Relaxed surfaces of LiHF2 (R-3m)

Miller indices refer to the conventional cell with roughly a = 3.0 Å, c = 13.1 Å. A slab's termination, or an adsorbate's site, needn't be the most stable one. Unless it was free, the lattice is the bulk crystal's, which may come from another functional.

A (01-12) slab (14 F, 7 H and 7 Li atoms), relaxed in r2SCAN:
28
Lattice="2.9591 0 0 0 4.6911 0 0 0 29.2062" pbc="T T F"
F 0 0.376 7.105
H 0 1.399 7.403
Li 1.48 3.857 7.566
F 0 2.56 7.784
F 1.48 4.12 9.477
Li 0 2.837 9.81
H 1.48 0.508 9.865
F 1.48 1.562 10.236
F 0 3.181 11.818
Li 1.48 1.902 12.226
H 0 4.237 12.218
F 0 0.611 12.622
F 1.48 2.245 14.198
Li 0 0.958 14.603
H 1.48 3.304 14.603
F 1.48 4.363 15.009
F 0 1.305 16.584
Li 1.48 0.014 16.98
H 0 2.371 16.988
F 0 3.426 17.389
F 1.48 0.354 18.97
H 1.48 1.409 19.341
Li 0 3.771 19.396
F 1.48 2.487 19.729
F 0 4.047 21.422
Li 1.48 2.75 21.64
H 0 0.518 21.803
F 0 1.541 22.101

A (11-20) slab (14 F, 7 H and 7 Li atoms), relaxed in r2SCAN:
28
Lattice="4.6911 0 0 -1.8665 4.7733 0 0 0 22.9372" pbc="T T F"
F 0.431 1.812 7.025
H 1.412 2.387 7.004
F 2.394 2.961 7.025
Li 0 0 7.238
Li -0.933 2.387 8.39
H 2.346 0 8.531
F 3.378 0.46 8.524
F -0.554 4.313 8.524
Li 0 0 10.024
F 0.362 1.956 9.981
H 1.412 2.387 9.979
F 2.463 2.818 9.981
H 2.346 0 11.469
F 3.399 0.418 11.469
Li -0.933 2.387 11.469
F -0.574 4.356 11.469
Li 0 0 12.913
F 0.362 1.956 12.956
H 1.412 2.387 12.958
F 2.463 2.818 12.956
H 2.346 0 14.406
F 3.378 0.46 14.413
F -0.554 4.313 14.413
Li -0.933 2.387 14.547
Li 0 0 15.699
F 0.431 1.812 15.912
H 1.412 2.387 15.933
F 2.394 2.961 15.912
